Relaxed point defects in SrMgO2 (Pnma)

Each is one defect in a periodic cell, named by the atoms that it adds and removes. Nearby atoms may have rearranged, and its site needn't be the most stable one. Unless it was free, the lattice is the bulk crystal's, which may come from another functional.

Mg in place of one O atom (Mg25O47Sr24, charge +2), loosely relaxed in r2SCAN:
96
Lattice="-5.8282 -10.0507 0 5.8282 -10.0507 0 -5.8282 0 11.3129" pbc="T T T"
O -1.448 -15.932 0.435
O -1.448 -2.497 0.435
O -1.496 -12.57 0.478
O -1.532 -9.214 0.498
O 4.349 -9.214 0.478
O -1.496 -5.86 0.478
Mg -1.789 -17.537 1.531
Sr 1.034 -15.901 1.47
Mg -1.835 -14.264 1.472
Sr -4.794 -12.579 1.469
Sr 1.001 -12.577 1.467
Mg -1.856 -10.906 1.516
Mg 4.039 -10.943 1.531
Sr -4.773 -9.214 1.476
Mg -1.856 -7.523 1.517
Sr 1.002 -5.853 1.467
Mg -1.834 -4.166 1.472
Sr 0.847 -9.214 1.565
O -3.327 -14.259 2.733
O -3.337 -10.891 2.748
O 2.482 -10.889 2.696
O -3.337 -7.538 2.749
O 2.482 -7.541 2.696
O -3.326 -4.17 2.733
O -0.402 -17.595 2.886
O -0.411 -14.246 2.865
O -6.229 -10.885 2.886
O -0.428 -10.902 2.897
O -0.427 -7.527 2.897
O -0.41 -4.183 2.865
Mg -4.757 -14.242 4.139
Mg 1.071 -14.237 4.138
Mg -4.752 -10.882 4.136
Mg 1.082 -10.904 4.142
Mg -4.752 -7.547 4.136
Mg 1.082 -7.525 4.143
Sr -1.926 -19.265 4.166
Sr -1.913 -15.913 4.185
Sr -1.909 -12.585 4.153
Sr -1.901 -9.214 4.192
Sr -1.908 -5.844 4.152
Sr -1.912 -2.516 4.185
O -4.379 -12.566 5.143
O 1.425 -9.215 5.139
O -4.379 -5.863 5.142
O -4.409 -15.911 5.168
O 1.418 -12.569 5.168
O -4.342 -9.214 5.164
O -1.461 -14.264 6.106
O -7.347 -10.882 6.112
O -7.346 -7.547 6.112
O -1.461 -4.165 6.106
O -1.478 -10.885 6.169
O -1.478 -7.545 6.168
Sr -3.871 -10.995 6.997
Sr -3.871 -7.434 6.996
Sr -3.962 -17.591 7.089
Sr -3.935 -14.239 7.103
Mg -1.085 -12.604 7.109
Mg -6.93 -12.537 7.134
Mg -6.937 -9.214 7.145
Mg -6.93 -5.892 7.134
Mg -1.086 -5.825 7.109
Sr -3.935 -4.19 7.103
Sr -3.963 -0.838 7.089
Mg -1.16 -9.215 7.184
O -5.43 -15.869 8.385
O -5.453 -12.493 8.411
O 0.324 -9.214 8.429
O -5.452 -5.936 8.411
O -5.43 -2.56 8.386
O -2.546 -15.888 8.527
O -8.375 -12.591 8.527
O -2.505 -12.569 8.533
O -8.401 -9.215 8.543
O -2.506 -5.859 8.532
O -2.683 -9.214 8.726
Mg -4.733 -9.215 9.239
Mg -4.023 -15.827 9.793
Sr -6.857 -14.211 9.808
Mg -4.017 -12.487 9.776
Sr -0.886 -11.02 9.753
Mg -9.891 -9.214 9.793
Sr -0.886 -7.408 9.753
Mg -4.017 -5.941 9.776
Sr -6.856 -4.218 9.809
Mg -4.023 -2.601 9.793
Sr -7.14 -10.959 9.888
Sr -7.141 -7.47 9.887
O -4.322 -10.687 10.704
Mg -3.001 -9.214 10.708
O -4.322 -7.742 10.703
O -4.333 -17.551 10.777
O -4.389 -14.164 10.81
O -10.161 -10.927 10.777
O -4.389 -4.265 10.81

Mg in place of one O atom (Mg25O47Sr24, charge -2, atomic moments summing to 0.7 μB), loosely relaxed in r2SCAN:
96
Lattice="-5.8282 -10.0507 0 5.8282 -10.0507 0 -5.8282 0 11.3129" pbc="T T T"
O -1.535 -15.877 0.39
O -1.429 -12.571 0.438
O -1.428 -5.855 0.437
O -1.536 -2.55 0.39
O -1.464 -9.213 0.488
O 4.32 -9.213 0.505
Mg -1.908 -17.543 1.447
Sr 0.958 -15.861 1.392
Sr -4.87 -12.617 1.392
Mg 3.919 -10.935 1.446
Mg -1.869 -14.231 1.465
Sr 0.975 -12.54 1.467
Mg -1.851 -10.918 1.46
Sr 0.976 -9.213 1.512
Mg -1.85 -7.508 1.459
Sr 0.975 -5.886 1.467
Mg -1.869 -4.196 1.465
Sr -4.885 -9.213 1.66
O -3.345 -11.084 2.644
O -3.344 -7.341 2.642
O -3.368 -14.329 2.697
O 2.447 -10.88 2.75
O 2.447 -7.547 2.75
O -3.368 -4.098 2.697
O -0.468 -17.379 2.786
O -6.296 -11.099 2.784
O -0.448 -14.193 2.878
O -0.443 -10.886 2.889
O -0.443 -7.541 2.889
O -0.448 -4.234 2.879
Mg -4.772 -14.377 4.122
Mg 1.056 -14.101 4.122
Mg -4.751 -11.336 4.061
Mg -4.748 -7.093 4.059
Sr -1.949 -19.265 4.173
Sr -1.976 -15.924 4.187
Sr -1.903 -12.581 4.205
Mg 1.024 -10.857 4.185
Sr -1.944 -9.212 4.191
Mg 1.024 -7.57 4.185
Sr -1.903 -5.845 4.205
Sr -1.977 -2.503 4.187
O -4.446 -15.976 5.189
O -4.224 -12.873 5.169
O 1.38 -12.502 5.189
O 1.367 -9.213 5.194
O -4.228 -5.556 5.17
Mg -4.854 -9.214 5.341
O -1.761 -17.561 6.174
O -1.41 -14.28 6.151
O -7.596 -10.917 6.174
O -1.312 -10.935 6.188
O -1.311 -7.49 6.188
O -1.411 -4.146 6.152
Sr -3.99 -17.611 7.146
Sr -3.878 -14.285 7.123
Mg -6.899 -12.499 7.144
Mg -1.078 -9.212 7.148
Mg -6.899 -5.926 7.144
Sr -3.878 -4.141 7.123
Sr -3.993 -0.815 7.146
Mg -1.006 -12.621 7.151
Mg -6.956 -9.215 7.168
Mg -1.005 -5.805 7.152
Sr -3.789 -10.987 7.309
Sr -3.789 -7.438 7.309
O -5.38 -15.89 8.44
O -5.383 -12.571 8.433
O -5.383 -5.855 8.433
O -5.381 -2.536 8.44
O 0.397 -9.213 8.467
O -2.463 -15.92 8.593
O -8.291 -12.557 8.593
O -2.432 -12.633 8.588
O -8.346 -9.213 8.628
O -5.447 -9.213 8.579
O -2.456 -9.213 8.634
O -2.431 -5.793 8.588
Mg -3.955 -15.918 9.821
Sr -6.795 -14.207 9.811
Sr -6.82 -10.876 9.83
Sr -0.96 -10.894 9.847
Sr -6.82 -7.55 9.829
Sr -0.96 -7.532 9.847
Sr -6.795 -4.219 9.811
Mg -3.955 -2.508 9.821
Mg -3.923 -12.599 9.863
Mg -9.826 -9.213 9.891
Mg -3.96 -9.213 9.888
Mg -3.923 -5.828 9.863
O -4.377 -17.566 10.85
O -4.353 -14.251 10.837
O -10.205 -10.911 10.85
O -4.353 -4.176 10.837
O -4.294 -10.912 10.873
O -4.295 -7.514 10.873

Mg in place of one O atom (Mg25O47Sr24, charge -1, atomic moments summing to 0.3 μB), relaxed in r2SCAN:
96
Lattice="-5.8282 -10.0507 0 5.8282 -10.0507 0 -5.8282 0 11.3129" pbc="T T T"
O -1.498 -15.89 0.428
O -1.442 -5.861 0.449
O -1.518 -2.547 0.411
O -1.446 -12.564 0.456
O -1.459 -9.214 0.476
O 4.351 -9.214 0.522
Sr 0.989 -15.862 1.397
Sr -4.841 -12.621 1.398
Mg -1.866 -17.551 1.47
Mg -1.85 -14.236 1.478
Sr 0.987 -12.545 1.466
Mg -1.85 -10.903 1.473
Mg 3.947 -10.937 1.456
Sr 0.99 -9.214 1.473
Mg -1.841 -7.52 1.464
Sr 0.993 -5.886 1.465
Mg -1.851 -4.196 1.479
Sr -4.872 -9.219 1.62
O -3.347 -14.308 2.71
O -3.343 -11.008 2.694
O 2.462 -10.883 2.739
O 2.472 -7.548 2.742
O -3.331 -7.41 2.678
O -3.349 -4.128 2.718
O -0.433 -17.421 2.827
O -6.279 -11.091 2.795
O -0.428 -14.209 2.883
O -0.435 -10.882 2.884
O -0.428 -7.542 2.884
O -0.425 -4.226 2.888
Mg -4.745 -14.354 4.13
Mg 1.067 -14.132 4.133
Mg -4.772 -11.317 4.053
Mg -4.725 -7.127 4.054
Sr -1.963 -19.278 4.152
Sr -1.955 -15.92 4.194
Sr -1.883 -12.58 4.204
Mg 1.038 -10.867 4.165
Sr -1.905 -9.206 4.193
Mg 1.046 -7.557 4.164
Sr -1.878 -5.848 4.211
Sr -1.977 -2.512 4.191
O -4.41 -15.968 5.183
O -4.225 -12.815 5.178
O 1.382 -12.515 5.18
O 1.371 -9.211 5.169
O -4.253 -5.616 5.19
Mg -4.923 -9.22 5.406
O -1.42 -4.142 6.148
O -1.418 -14.283 6.15
O -7.607 -10.908 6.169
O -1.329 -10.931 6.193
O -7.514 -7.541 6.175
O -1.318 -7.479 6.19
Sr -3.993 -17.605 7.139
Sr -3.895 -14.286 7.123
Sr -3.895 -4.127 7.124
Sr -4.024 -0.819 7.139
Mg -1.023 -12.625 7.158
Mg -6.916 -12.497 7.151
Mg -7.024 -9.241 7.174
Mg -1.091 -9.201 7.158
Mg -6.907 -5.916 7.155
Mg -1.018 -5.795 7.164
Sr -3.766 -11.006 7.285
Sr -3.77 -7.402 7.311
O -5.386 -15.892 8.438
O -5.395 -12.572 8.424
O -5.432 -9.208 8.43
O -5.393 -5.84 8.425
O -5.396 -2.531 8.442
O 0.392 -9.206 8.464
O -2.478 -15.923 8.585
O -8.307 -12.554 8.596
O -2.454 -12.63 8.585
O -8.353 -9.213 8.629
O -2.467 -9.205 8.63
O -2.445 -5.783 8.597
Mg -3.968 -15.921 9.823
Sr -6.808 -14.208 9.826
Mg -3.956 -12.598 9.848
Sr -6.832 -10.885 9.831
Sr -0.982 -10.894 9.847
Mg -3.996 -9.212 9.834
Sr -6.83 -7.541 9.821
Sr -6.815 -4.211 9.826
Mg -3.971 -2.5 9.825
Mg -9.833 -9.211 9.882
Sr -0.977 -7.524 9.854
Mg -3.957 -5.817 9.85
O -4.362 -14.249 10.84
O -4.344 -10.897 10.829
O -4.348 -7.523 10.82
O -4.363 -4.173 10.842
O -4.383 -17.574 10.86
O -10.214 -10.899 10.863
